Relaxed point defects in HfTi2O6 (C2/m)

Each is one defect in a periodic cell, named by the atoms that it adds and removes. Nearby atoms may have rearranged, and its site needn't be the most stable one. Unless it was free, the lattice is the bulk crystal's, which may come from another functional.

O in place of one Ti atom (Hf8O49Ti15, charge -4), loosely relaxed in r2SCAN:
72
Lattice="3.19 -7.2464 -5.8089 -3.19 -7.2464 5.8089 -9.8204 0 -0.0013" pbc="T T T"
Hf -6.411 -7.236 -5.579
O -0.677 -7.341 -5.335
O 1.964 -7.329 -4.213
O -2.892 -9.159 -4.076
O -2.908 -5.291 -4.067
O -5.094 -7.241 -3.935
O -0.316 -5.404 -3.781
O -0.334 -9.145 -3.676
Ti 0.297 -7.263 -3.685
Ti -4.716 -9.068 -3.579
Ti -4.721 -5.427 -3.558
O -1.611 -7.236 -2.646
Ti -6.79 -10.9 -2.273
O -6.184 -9.119 -2.151
Ti -1.989 -8.985 -2.173
Ti -1.965 -5.474 -2.24
Ti -6.756 -3.663 -2.161
O -1.352 -3.631 -2.177
O -6.19 -5.446 -2.11
O -1.449 -10.84 -2.019
O -8.614 -10.714 -1.782
O 0.697 -7.198 -1.822
O -8.624 -3.664 -1.835
O -3.71 -5.51 -1.748
O -3.72 -8.877 -1.639
O -7.906 -7.307 -1.009
O -1.034 -1.657 -0.662
O -1.099 -12.883 -0.565
O -6.091 -11.139 -0.575
O -1.043 -8.846 -0.581
O -1.035 -5.561 -0.606
O -5.983 -3.493 -0.5
Hf -5.236 -9.229 -0.277
Hf -0.16 -3.617 -0.305
Hf -0.178 -10.866 -0.242
Hf -5.103 -5.561 -0.2
O -5.791 -7.373 -0.104
Hf -4.778 -12.724 0.175
Hf -9.588 -7.229 0.171
Hf -4.661 -2.02 0.243
O -3.847 -10.762 0.45
O -3.525 -6.732 0.549
O -8.721 -5.139 0.538
O -3.734 -3.809 0.54
O -8.817 -12.451 0.585
O -8.795 -9.336 0.613
O -8.786 -2.046 0.595
O -1.142 -10.872 1.59
O -1.092 -3.589 1.603
O -6.072 -9.339 1.706
O -5.99 -5.234 1.711
O -1.111 -7.269 1.765
O -8.245 -7.246 1.955
Ti -2.897 -10.795 2.094
Ti -2.929 -7.168 2.125
Ti -7.817 -5.385 2.125
Ti -7.867 -9.104 2.188
Ti -2.819 -3.689 2.201
O -3.382 -9.025 2.317
O -8.271 -10.876 2.574
O -8.15 -3.628 2.593
O -3.272 -5.376 2.701
O -4.852 -7.236 3.123
O -9.631 -5.468 3.155
O -9.56 -8.996 3.409
Ti -5.163 -9.007 3.533
Ti -5.178 -5.472 3.625
Ti -10.118 -7.227 3.68
O -6.929 -9.053 4.148
O -6.969 -5.52 4.115
O -11.877 -7.275 4.196
O -9.278 -6.957 5.268

O in place of one Ti atom (Hf8O49Ti15, charge -1, atomic moments summing to 0.9 μB), loosely relaxed in r2SCAN:
72
Lattice="3.19 -7.2464 -5.8089 -3.19 -7.2464 5.8089 -9.8204 0 -0.0013" pbc="T T T"
Hf -6.45 -7.222 -5.56
O -0.545 -7.249 -5.24
O -2.873 -9.213 -4.056
O 2.001 -7.202 -4.136
O -2.878 -5.301 -4.145
O -5.062 -7.238 -3.936
Ti -4.653 -9.063 -3.697
O -0.304 -9.109 -3.634
Ti -4.658 -5.417 -3.61
O -0.301 -5.435 -3.563
Ti 0.391 -7.271 -3.412
O -1.675 -7.264 -2.591
O -6.463 -8.942 -2.474
Ti -1.937 -5.483 -2.207
Ti -6.76 -3.641 -2.183
Ti -6.784 -10.954 -2.084
Ti -2.05 -9 -2.124
O -1.364 -3.597 -2.134
O -1.449 -10.848 -2.04
O -6.157 -5.396 -1.963
O -8.64 -10.802 -1.764
O -6.725 -7.782 -1.812
O -8.626 -3.627 -1.791
O -3.842 -8.946 -1.669
O -3.697 -5.499 -1.734
O 0.806 -7.28 -1.635
O -1.095 -12.856 -0.584
O -6.151 -7.727 -0.597
O -1.099 -5.563 -0.561
O -1.102 -1.65 -0.576
O -5.921 -10.782 -0.527
O -1.199 -8.893 -0.481
O -5.97 -3.348 -0.537
Hf -0.206 -3.592 -0.25
Hf -0.225 -10.866 -0.24
Hf -5.045 -5.245 -0.199
Hf -4.697 -12.823 0.165
Hf -4.642 -9.226 0.238
Hf -9.672 -7.201 0.223
Hf -4.673 -1.796 0.24
O -3.633 -10.999 0.454
O -8.793 -9.241 0.514
O -4.044 -7.116 0.538
O -8.77 -5.189 0.542
O -3.778 -3.736 0.502
O -8.77 -2.034 0.536
O -8.801 -12.461 0.575
O -6.088 -5.313 1.622
O -1.113 -3.606 1.629
O -1.078 -10.964 1.67
O -6.073 -9.176 1.729
O -1.259 -7.172 1.741
O -8.374 -7.208 1.974
Ti -7.912 -9.087 2.117
O -3.466 -9.109 2.058
Ti -3.049 -7.185 2.134
Ti -2.815 -10.916 2.228
Ti -7.873 -5.357 2.158
Ti -2.823 -3.639 2.195
O -8.247 -10.862 2.537
O -3.399 -5.391 2.497
O -8.324 -3.575 2.615
O -9.649 -9.013 3.232
O -4.793 -7.265 3.224
O -9.655 -5.483 3.42
Ti -5.241 -9.018 3.633
Ti -5.174 -5.471 3.616
Ti -10.156 -7.302 3.694
O -6.994 -8.988 4.138
O -6.99 -5.539 4.066
O -11.929 -7.328 4.155
O -9.15 -7.304 5.271

O in place of one Ti atom (Hf8O49Ti15, charge -3, atomic moments summing to 0.9 μB), loosely relaxed in r2SCAN:
72
Lattice="3.19 -7.2464 -5.8089 -3.19 -7.2464 5.8089 -9.8204 0 -0.0013" pbc="T T T"
Hf -6.396 -7.237 -5.585
O -0.697 -7.318 -5.366
O 1.962 -7.302 -4.226
O -2.844 -9.142 -4.099
O -5.079 -7.234 -3.954
O -2.9 -5.254 -4.015
Ti 0.27 -7.247 -3.782
O -0.303 -5.39 -3.8
O -0.263 -9.13 -3.684
Ti -4.68 -9.053 -3.61
Ti -4.725 -5.414 -3.555
O -1.538 -7.223 -2.645
Ti -6.731 -10.849 -2.249
O -6.105 -9.077 -2.173
Ti -1.947 -8.991 -2.222
Ti -2.004 -5.497 -2.182
Ti -6.766 -3.626 -2.161
O -1.391 -10.839 -2.062
O -6.228 -5.435 -2.126
O -1.373 -3.672 -2.113
O -8.579 -10.777 -1.789
O 0.833 -6.825 -1.791
O -8.613 -3.7 -1.81
O -3.67 -8.882 -1.688
O -3.741 -5.64 -1.678
O -8.131 -7.758 -1.262
O -0.931 -8.812 -0.655
O -1.055 -12.844 -0.58
O -6.004 -11.026 -0.561
O -1.041 -1.682 -0.604
O -1.093 -5.585 -0.529
O -5.977 -3.537 -0.482
Hf -0.157 -3.627 -0.286
Hf -0.142 -10.861 -0.243
Hf -5.17 -9.021 -0.249
O -6.176 -7.298 -0.242
Hf -5.216 -5.591 -0.231
Hf -4.785 -12.63 0.188
Hf -9.627 -7.201 0.229
Hf -4.633 -2.068 0.219
O -3.803 -10.67 0.502
O -3.881 -7.246 0.548
O -8.686 -5.228 0.496
O -3.718 -3.825 0.534
O -8.792 -12.429 0.604
O -8.757 -9.358 0.648
O -8.754 -2.035 0.564
O -1.103 -10.845 1.606
O -1.069 -3.575 1.611
O -6.032 -9.243 1.713
O -1.188 -7.291 1.716
O -5.994 -5.283 1.714
O -8.327 -7.245 1.983
Ti -2.861 -10.809 2.109
Ti -2.999 -7.255 2.132
Ti -7.819 -5.388 2.14
Ti -7.835 -9.097 2.208
Ti -2.79 -3.707 2.202
O -3.339 -9.064 2.513
O -3.306 -5.435 2.54
O -8.148 -3.624 2.527
O -8.226 -10.863 2.637
O -9.631 -5.429 3.143
O -4.84 -7.25 3.217
O -9.552 -8.972 3.468
Ti -5.143 -9.034 3.59
Ti -5.167 -5.466 3.622
Ti -10.11 -7.18 3.697
O -6.955 -5.478 4.128
O -6.926 -9.053 4.157
O -11.881 -7.237 4.183
O -9.309 -6.839 5.273

O in place of one Ti atom (Hf8O49Ti15, charge +1, atomic moments summing to 0.8 μB), loosely relaxed in r2SCAN:
72
Lattice="3.19 -7.2464 -5.8089 -3.19 -7.2464 5.8089 -9.8204 0 -0.0013" pbc="T T T"
Hf -6.395 -7.214 -5.568
O -0.679 -7.039 -5.266
O 1.998 -7.188 -4.195
O -2.816 -5.358 -4.149
O -2.871 -9.189 -4.011
O -5.055 -7.235 -3.894
O -0.302 -9.083 -3.756
Ti -4.654 -9.063 -3.672
Ti 0.328 -7.255 -3.69
Ti -4.59 -5.425 -3.603
O -0.048 -5.439 -3.23
O -1.576 -7.272 -2.57
O -6.541 -8.936 -2.522
Ti -6.823 -10.95 -2.16
Ti -1.892 -5.471 -2.196
Ti -6.746 -3.678 -2.168
Ti -2.046 -8.996 -2.104
O -1.366 -3.576 -2.118
O -1.4 -10.815 -2.048
O -6.143 -5.417 -1.892
O -8.638 -10.77 -1.796
O -6.838 -7.852 -1.751
O -8.609 -3.583 -1.777
O 0.74 -7.362 -1.726
O -3.654 -5.507 -1.746
O -3.836 -9.003 -1.621
O -1.012 -12.832 -0.605
O -5.948 -10.759 -0.559
O -1.099 -1.646 -0.55
O -1.143 -8.856 -0.474
O -6.37 -7.918 -0.53
O -1.077 -5.568 -0.544
O -5.953 -3.308 -0.534
Hf -5.11 -12.793 -0.21
Hf -0.156 -10.857 -0.225
Hf -4.975 -5.194 -0.193
Hf -0.179 -3.58 -0.25
Hf -4.728 -1.745 0.221
Hf -4.674 -9.302 0.266
Hf -9.697 -7.17 0.318
O -3.718 -3.695 0.442
O -8.749 -9.179 0.525
O -4.113 -7.133 0.503
O -8.739 -5.235 0.532
O -8.751 -2.024 0.548
O -8.706 -12.457 0.553
O -3.786 -11.182 0.619
O -1.046 -10.957 1.648
O -6.048 -5.295 1.593
O -1.077 -3.668 1.659
O -6.066 -9.182 1.77
O -1.255 -7.088 1.771
O -3.415 -9.099 1.996
O -8.42 -7.181 2.062
Ti -3.115 -7.173 2.076
Ti -7.782 -5.356 2.142
Ti -2.83 -3.618 2.149
Ti -2.762 -10.876 2.219
Ti -7.901 -9.087 2.165
O -3.425 -5.364 2.429
O -8.231 -10.874 2.551
O -8.338 -3.602 2.591
O -9.686 -9.041 3.194
O -4.763 -7.265 3.21
Ti -10.218 -7.36 3.644
Ti -5.115 -5.455 3.63
Ti -5.251 -9.009 3.676
O -9.564 -5.51 3.747
O -6.939 -5.505 4.014
O -11.965 -7.356 4.132
O -7.009 -8.921 4.154
O -9.254 -7.449 5.288

Hf in place of one O atom (Hf9O47Ti16, charge +2), loosely relaxed in r2SCAN:
72
Lattice="3.19 -7.2464 -5.8089 -3.19 -7.2464 5.8089 -9.8204 0 -0.0013" pbc="T T T"
O -0.688 -7.236 -5.288
O 2.045 -7.255 -4.225
O -2.818 -8.966 -4.101
O -2.82 -5.518 -4.101
Ti 0.273 -7.247 -3.771
Ti -4.647 -9.014 -3.664
Ti -4.647 -5.477 -3.663
O -0.128 -8.962 -3.184
O -0.123 -5.53 -3.173
O -4.912 -7.245 -3.13
O -1.607 -10.893 -2.644
O -1.611 -3.6 -2.648
O -6.374 -9.093 -2.488
O -6.375 -5.398 -2.482
Ti -6.751 -7.242 -2.396
Ti -2.029 -9.122 -2.195
Ti -2.03 -5.371 -2.194
Ti -6.978 -10.79 -2.088
Ti -6.98 -3.695 -2.095
O -1.587 -7.246 -2.005
O -3.792 -9.283 -1.7
O -3.792 -5.214 -1.7
O -8.733 -10.867 -1.592
O -8.734 -3.62 -1.595
O -8.433 -7.251 -1.432
O -1.042 -12.487 -0.591
O -1.039 -2.011 -0.592
O -5.987 -10.748 -0.453
O -1.146 -9.268 -0.53
O -1.143 -5.219 -0.532
O -5.992 -3.745 -0.456
Hf -0.399 -7.247 -0.303
Hf -5.135 -12.688 -0.162
Hf -5.138 -1.814 -0.16
Hf -9.681 -10.824 0.239
Hf -4.596 -9.268 0.201
Hf -4.608 -5.232 0.197
Hf -9.679 -3.675 0.239
O -3.85 -7.248 0.415
O -8.726 -12.936 0.536
Hf -7.367 -7.254 0.451
O -8.722 -1.558 0.535
O -3.757 -11.141 0.581
O -8.782 -8.791 0.584
O -8.776 -5.698 0.581
O -3.764 -3.357 0.579
O -6.153 -8.74 1.483
O -6.151 -5.754 1.492
O -1.137 -7.243 1.608
O -1.163 -10.812 1.837
O -1.159 -3.681 1.839
O -8.372 -10.875 1.915
O -8.364 -3.617 1.912
O -3.523 -9.085 2.108
Ti -2.926 -7.244 2.138
O -3.522 -5.411 2.105
Ti -2.966 -10.998 2.249
Ti -2.963 -3.498 2.245
Ti -7.894 -9.126 2.42
Ti -7.888 -5.366 2.415
O -8.183 -7.244 2.476
Ti -9.994 -7.244 3.45
Ti -5.093 -9.091 3.631
Ti -5.095 -5.4 3.628
O -9.475 -9.154 3.726
O -4.507 -7.247 3.661
O -9.472 -5.333 3.724
O -11.825 -7.249 3.925
O -6.891 -9.108 4.099
O -6.894 -5.38 4.098
O -9.256 -7.247 5.226
Hf -3.281 -7.248 5.553

Hf in place of one O atom (Hf9O47Ti16, charge +4, atomic moments summing to 1.6 μB), loosely relaxed in r2SCAN:
72
Lattice="3.19 -7.2464 -5.8089 -3.19 -7.2464 5.8089 -9.8204 0 -0.0013" pbc="T T T"
O -0.71 -7.245 -5.303
O 2.001 -7.251 -4.222
O -2.817 -8.961 -4.098
O -2.818 -5.528 -4.099
Ti 0.188 -7.248 -3.765
Ti -4.619 -9.012 -3.634
Ti -4.62 -5.482 -3.636
O -0.122 -8.965 -3.158
O -0.12 -5.529 -3.156
O -4.957 -7.246 -3.142
O -1.603 -10.898 -2.642
Ti -6.848 -7.245 -2.55
O -1.605 -3.594 -2.647
O -6.378 -9.059 -2.37
O -6.379 -5.432 -2.371
Ti -2.011 -9.13 -2.177
Ti -2.013 -5.361 -2.181
Ti -6.963 -10.798 -2.104
Ti -6.964 -3.692 -2.106
O -1.548 -7.245 -2.028
O -3.787 -9.275 -1.692
O -3.788 -5.22 -1.692
O -8.709 -10.877 -1.587
O -8.71 -3.614 -1.59
O -8.412 -7.249 -1.438
O -1.029 -12.492 -0.559
O -1.026 -2.004 -0.565
O -5.966 -10.797 -0.463
O -1.153 -9.27 -0.515
O -1.151 -5.216 -0.519
O -5.969 -3.695 -0.463
Hf -0.416 -7.243 -0.282
Hf -5.133 -12.705 -0.174
Hf -5.135 -1.788 -0.173
Hf -4.573 -9.35 0.198
Hf -4.577 -5.145 0.195
Hf -9.666 -10.828 0.25
Hf -9.666 -3.666 0.25
Hf -7.381 -7.253 0.4
O -3.918 -7.247 0.403
O -8.727 -12.929 0.57
O -3.735 -11.181 0.586
O -8.79 -8.785 0.59
O -8.785 -5.705 0.586
O -3.739 -3.314 0.587
O -8.726 -1.57 0.571
O -6.183 -8.732 1.376
O -6.187 -5.762 1.375
O -1.181 -7.241 1.606
O -1.15 -10.841 1.848
O -1.15 -3.65 1.848
O -8.39 -10.882 1.969
O -8.389 -3.612 1.975
O -3.529 -9.092 2.095
Ti -2.982 -7.245 2.081
O -3.534 -5.4 2.097
Ti -2.949 -11.004 2.264
Ti -2.95 -3.491 2.261
Ti -7.854 -9.135 2.394
Ti -7.849 -5.359 2.39
O -8.187 -7.244 2.45
Ti -10.039 -7.245 3.471
O -4.486 -7.246 3.646
O -9.463 -9.123 3.674
Ti -5.065 -9.093 3.67
O -9.461 -5.368 3.67
Ti -5.062 -5.397 3.675
O -11.828 -7.25 3.925
O -6.879 -9.101 4.071
O -6.88 -5.393 4.067
O -9.302 -7.245 5.225
Hf -3.245 -7.25 5.558

Hf in place of one O atom (Hf9O47Ti16, charge +6), loosely relaxed in r2SCAN:
72
Lattice="3.19 -7.2464 -5.8089 -3.19 -7.2464 5.8089 -9.8204 0 -0.0013" pbc="T T T"
O -0.623 -7.241 -5.317
O -2.725 -8.881 -4.16
O 2.043 -7.25 -4.178
O -2.728 -5.597 -4.161
Ti -4.444 -8.972 -3.719
Ti 0.213 -7.246 -3.71
Ti -4.448 -5.529 -3.714
O -0.167 -8.983 -3.183
O -5.076 -7.253 -3.208
O -0.163 -5.506 -3.184
O -1.586 -10.903 -2.686
O -1.582 -3.585 -2.683
Ti -6.881 -7.234 -2.495
Ti -1.934 -9.147 -2.131
Ti -1.936 -5.34 -2.135
Ti -6.97 -10.794 -2.036
O -1.542 -7.243 -1.976
Ti -6.971 -3.739 -2.019
O -3.786 -9.264 -1.804
O -3.786 -5.232 -1.798
O -8.674 -10.937 -1.553
O -8.576 -7.253 -1.559
O -8.677 -3.567 -1.553
O -6.432 -5.803 -1.39
O -6.407 -8.614 -1.316
O -1.045 -12.533 -0.609
O -1.043 -1.958 -0.615
O -5.948 -10.919 -0.465
O -1.147 -9.322 -0.479
O -1.153 -5.163 -0.478
O -5.964 -3.567 -0.435
Hf -0.397 -7.239 -0.257
Hf -5.015 -12.758 -0.227
Hf -5.032 -1.729 -0.233
Hf -4.651 -9.335 0.065
Hf -4.653 -5.148 0.068
Hf -9.685 -10.977 0.271
Hf -7.269 -7.27 0.266
O -4.07 -7.244 0.344
Hf -9.691 -3.512 0.265
O -3.687 -11.156 0.499
O -3.691 -3.332 0.497
O -8.726 -12.918 0.56
O -8.744 -8.789 0.582
O -8.747 -5.723 0.57
O -8.723 -1.58 0.555
O -6.224 -8.752 1.42
O -6.233 -5.764 1.392
O -1.223 -7.246 1.603
O -1.105 -11.125 1.926
O -1.108 -3.355 1.924
O -3.544 -9.092 2.001
Ti -3.041 -7.245 2.014
O -3.552 -5.395 2.002
O -8.414 -10.983 2.103
O -8.414 -3.521 2.097
Ti -2.963 -10.989 2.175
Ti -2.969 -3.498 2.17
Ti -7.902 -9.157 2.31
Ti -7.899 -5.351 2.289
O -8.22 -7.253 2.447
Ti -10.096 -7.255 3.453
O -9.545 -5.358 3.531
O -9.53 -9.149 3.557
Ti -5.084 -9.08 3.58
O -4.495 -7.244 3.551
Ti -5.08 -5.406 3.588
O -11.853 -7.251 3.919
O -6.895 -9.12 3.98
O -6.898 -5.381 3.967
O -9.253 -7.238 5.156
Hf -3.272 -7.249 5.537

Hf in place of one O atom (Hf9O47Ti16, charge +3, atomic moments summing to 0.9 μB), loosely relaxed in r2SCAN:
72
Lattice="3.19 -7.2464 -5.8089 -3.19 -7.2464 5.8089 -9.8204 0 -0.0013" pbc="T T T"
O -0.694 -7.237 -5.295
O 2.032 -7.258 -4.225
O -2.817 -8.972 -4.1
O -2.817 -5.516 -4.102
Ti 0.258 -7.247 -3.768
Ti -4.636 -9.014 -3.654
Ti -4.635 -5.479 -3.657
O -0.133 -8.964 -3.184
O -0.127 -5.528 -3.173
O -4.914 -7.245 -3.128
O -1.601 -10.896 -2.638
O -1.606 -3.595 -2.645
O -6.377 -9.094 -2.471
O -6.381 -5.396 -2.473
Ti -6.763 -7.242 -2.438
Ti -2.022 -9.122 -2.19
Ti -2.024 -5.368 -2.19
Ti -6.973 -10.795 -2.098
Ti -6.974 -3.692 -2.104
O -1.588 -7.245 -2.006
O -3.79 -9.283 -1.698
O -3.791 -5.211 -1.699
O -8.723 -10.867 -1.591
O -8.723 -3.621 -1.593
O -8.445 -7.253 -1.441
O -1.035 -12.486 -0.564
O -1.032 -2.012 -0.57
O -5.983 -10.768 -0.464
O -1.143 -9.268 -0.527
O -1.141 -5.218 -0.528
O -5.988 -3.725 -0.467
Hf -0.417 -7.246 -0.291
Hf -5.127 -12.696 -0.162
Hf -5.131 -1.804 -0.162
Hf -9.675 -10.818 0.243
Hf -4.595 -9.285 0.193
Hf -4.604 -5.216 0.187
Hf -9.674 -3.677 0.243
Hf -7.385 -7.255 0.389
O -3.849 -7.248 0.413
O -8.719 -12.932 0.548
O -3.755 -11.146 0.58
O -8.788 -8.782 0.598
O -8.779 -5.709 0.593
O -3.762 -3.355 0.58
O -8.717 -1.563 0.551
O -6.18 -8.724 1.438
O -6.183 -5.769 1.444
O -1.157 -7.241 1.619
O -1.162 -10.807 1.839
O -1.159 -3.682 1.841
O -8.373 -10.87 1.933
O -8.366 -3.625 1.934
O -3.536 -9.081 2.108
Ti -2.949 -7.245 2.121
O -3.54 -5.413 2.108
Ti -2.964 -11 2.25
Ti -2.964 -3.496 2.245
Ti -7.864 -9.129 2.405
Ti -7.859 -5.364 2.401
O -8.195 -7.242 2.484
Ti -10.027 -7.245 3.483
O -9.462 -9.135 3.697
Ti -5.075 -9.094 3.658
O -4.496 -7.246 3.668
O -9.458 -5.354 3.691
Ti -5.072 -5.396 3.662
O -11.826 -7.25 3.94
O -6.883 -9.116 4.087
O -6.884 -5.372 4.081
O -9.281 -7.246 5.238
Hf -3.274 -7.25 5.575

Hf in place of one O atom (Hf9O47Ti16, charge +5, atomic moments summing to 0.9 μB), loosely relaxed in r2SCAN:
72
Lattice="3.19 -7.2464 -5.8089 -3.19 -7.2464 5.8089 -9.8204 0 -0.0013" pbc="T T T"
O -0.605 -7.241 -5.333
O -2.728 -8.869 -4.151
O 2.068 -7.252 -4.171
O -2.731 -5.611 -4.157
Ti -4.455 -8.968 -3.73
Ti 0.232 -7.247 -3.736
Ti -4.454 -5.532 -3.723
O -0.172 -8.973 -3.195
O -5.088 -7.252 -3.204
O -0.165 -5.519 -3.191
O -1.603 -10.902 -2.693
O -1.592 -3.591 -2.691
Ti -6.88 -7.237 -2.459
Ti -1.944 -9.146 -2.139
Ti -1.941 -5.345 -2.14
Ti -6.956 -10.774 -2.047
O -1.558 -7.245 -1.964
Ti -6.965 -3.738 -2.025
O -3.793 -9.263 -1.804
O -3.791 -5.231 -1.8
O -8.7 -10.911 -1.587
O -8.571 -7.254 -1.554
O -8.695 -3.582 -1.58
O -6.417 -5.824 -1.335
O -6.383 -8.57 -1.236
O -1.04 -12.538 -0.631
O -1.037 -1.956 -0.637
O -1.141 -9.322 -0.491
O -1.145 -5.168 -0.492
O -5.941 -10.909 -0.443
O -5.966 -3.573 -0.415
Hf -0.392 -7.244 -0.265
Hf -5.031 -12.749 -0.23
Hf -5.036 -1.738 -0.225
Hf -4.653 -9.333 0.074
Hf -4.657 -5.148 0.078
Hf -9.676 -10.976 0.239
Hf -9.69 -3.515 0.246
Hf -7.249 -7.263 0.311
O -4.087 -7.243 0.353
O -8.715 -12.926 0.541
O -3.684 -11.158 0.501
O -3.695 -3.336 0.504
O -8.714 -1.573 0.534
O -8.737 -8.795 0.584
O -8.745 -5.708 0.576
O -6.22 -5.755 1.436
O -6.21 -8.756 1.467
O -1.223 -7.247 1.586
O -1.11 -11.111 1.889
O -1.125 -3.393 1.873
O -3.536 -9.097 2.003
Ti -3.03 -7.245 2.027
O -3.547 -5.398 2.006
O -8.417 -10.995 2.089
O -8.419 -3.503 2.086
Ti -2.953 -10.992 2.175
Ti -2.957 -3.5 2.182
Ti -7.922 -9.161 2.329
Ti -7.929 -5.34 2.314
O -8.207 -7.255 2.433
Ti -10.085 -7.247 3.443
O -4.509 -7.246 3.549
O -9.521 -9.149 3.58
Ti -5.094 -9.084 3.557
O -9.533 -5.36 3.564
Ti -5.093 -5.407 3.566
O -11.868 -7.253 3.896
O -6.9 -9.13 3.988
O -6.905 -5.375 3.975
O -9.242 -7.245 5.167
Hf -3.277 -7.249 5.517

Ti in place of one O atom (Hf8O47Ti17, charge +2, atomic moments summing to 1.8 μB), loosely relaxed in r2SCAN:
72
Lattice="3.19 -7.2464 -5.8089 -3.19 -7.2464 5.8089 -9.8204 0 -0.0013" pbc="T T T"
O -0.684 -7.239 -5.3
O 2.043 -7.252 -4.197
O -2.819 -8.978 -4.11
O -2.82 -5.51 -4.111
Ti 0.266 -7.247 -3.767
Ti -4.636 -9.014 -3.647
Ti -4.636 -5.482 -3.644
O -0.128 -8.97 -3.194
O -0.126 -5.522 -3.185
O -4.93 -7.246 -3.136
O -1.597 -10.895 -2.64
O -1.602 -3.596 -2.643
O -6.377 -9.089 -2.444
O -6.38 -5.406 -2.437
Ti -6.781 -7.247 -2.313
Ti -2.006 -9.115 -2.179
Ti -2.007 -5.376 -2.181
Ti -6.96 -10.805 -2.126
Ti -6.956 -3.685 -2.133
O -1.545 -7.245 -1.996
O -3.785 -9.262 -1.701
O -3.786 -5.233 -1.702
O -8.713 -10.884 -1.606
O -8.711 -3.605 -1.61
O -8.454 -7.254 -1.437
O -1.046 -12.489 -0.567
O -1.045 -2.004 -0.573
O -5.987 -10.775 -0.477
O -1.146 -9.285 -0.529
O -1.144 -5.201 -0.531
O -5.99 -3.716 -0.48
Hf -0.345 -7.245 -0.266
Hf -5.121 -12.678 -0.186
Hf -5.127 -1.817 -0.186
Hf -9.65 -10.821 0.247
Hf -4.606 -9.26 0.19
Hf -4.614 -5.241 0.185
Hf -9.652 -3.672 0.242
O -3.83 -7.25 0.404
Ti -7.38 -7.25 0.444
O -8.73 -12.921 0.555
O -3.771 -11.136 0.574
O -8.806 -8.814 0.579
O -8.804 -5.682 0.572
O -3.777 -3.362 0.572
O -8.729 -1.566 0.553
O -6.139 -8.727 1.47
O -6.142 -5.773 1.461
O -1.148 -7.24 1.647
O -1.166 -10.83 1.821
O -1.163 -3.66 1.825
O -8.395 -10.872 1.982
O -8.382 -3.621 1.964
O -3.52 -9.077 2.1
Ti -2.941 -7.245 2.113
O -3.526 -5.417 2.098
Ti -2.967 -10.993 2.243
Ti -2.969 -3.502 2.236
Ti -7.831 -9.082 2.296
Ti -7.829 -5.411 2.291
O -8.287 -7.246 2.532
Ti -10.042 -7.244 3.546
O -9.479 -9.112 3.667
Ti -5.091 -9.091 3.65
O -4.502 -7.245 3.656
O -9.478 -5.376 3.663
Ti -5.089 -5.397 3.657
O -11.84 -7.251 3.963
O -6.892 -9.108 4.068
O -6.891 -5.383 4.063
O -9.3 -7.243 5.272
Hf -3.305 -7.248 5.591

Ti in place of one O atom (Hf8O47Ti17, charge +4, atomic moments summing to 1.8 μB), loosely relaxed in r2SCAN:
72
Lattice="3.19 -7.2464 -5.8089 -3.19 -7.2464 5.8089 -9.8204 0 -0.0013" pbc="T T T"
O -0.726 -7.249 -5.344
O 1.956 -7.253 -4.211
O -2.811 -8.951 -4.11
O -2.807 -5.546 -4.108
Ti 0.092 -7.249 -3.782
Ti -4.595 -8.998 -3.617
Ti -4.598 -5.497 -3.627
O -0.087 -8.972 -3.153
O -0.083 -5.522 -3.158
O -5 -7.248 -3.128
O -1.598 -3.599 -2.651
O -1.597 -10.894 -2.639
Ti -6.931 -7.242 -2.607
O -6.384 -9.019 -2.302
O -6.383 -5.464 -2.329
Ti -1.981 -9.129 -2.157
Ti -1.989 -5.361 -2.165
Ti -6.953 -10.784 -2.125
O -1.438 -7.244 -2.053
Ti -6.962 -3.703 -2.123
O -3.77 -9.243 -1.688
O -3.773 -5.251 -1.688
O -8.698 -10.895 -1.599
O -8.702 -3.597 -1.601
O -8.235 -7.238 -1.291
O -1.03 -12.515 -0.565
O -1.032 -1.983 -0.574
O -5.976 -10.81 -0.474
O -1.149 -9.272 -0.51
O -1.147 -5.21 -0.517
O -5.981 -3.684 -0.475
Hf -0.335 -7.237 -0.251
Hf -5.142 -12.694 -0.204
Hf -5.143 -1.804 -0.206
Hf -4.591 -9.35 0.19
Hf -4.596 -5.145 0.19
Hf -9.639 -10.842 0.254
Hf -9.644 -3.65 0.256
O -3.945 -7.246 0.393
O -8.733 -12.936 0.583
O -3.746 -11.184 0.574
O -8.827 -8.831 0.61
Ti -7.414 -7.253 0.564
O -8.823 -5.651 0.616
O -3.751 -3.311 0.58
O -8.738 -1.574 0.588
O -6.167 -8.751 1.388
O -6.171 -5.734 1.385
O -1.188 -7.237 1.596
O -1.143 -10.87 1.836
O -1.147 -3.615 1.835
O -8.384 -10.908 2.004
O -8.404 -3.584 2.039
O -3.527 -9.093 2.075
Ti -2.992 -7.247 2.053
O -3.532 -5.4 2.079
Ti -2.947 -10.998 2.243
Ti -2.948 -3.497 2.248
Ti -7.832 -9.127 2.31
Ti -7.827 -5.366 2.311
O -8.249 -7.243 2.452
Ti -10.058 -7.245 3.503
O -9.47 -9.116 3.636
O -4.493 -7.248 3.621
O -9.472 -5.38 3.643
Ti -5.08 -9.096 3.66
Ti -5.074 -5.398 3.67
O -11.845 -7.258 3.925
O -6.89 -9.099 4.049
O -6.889 -5.402 4.05
O -9.332 -7.249 5.23
Hf -3.246 -7.253 5.549
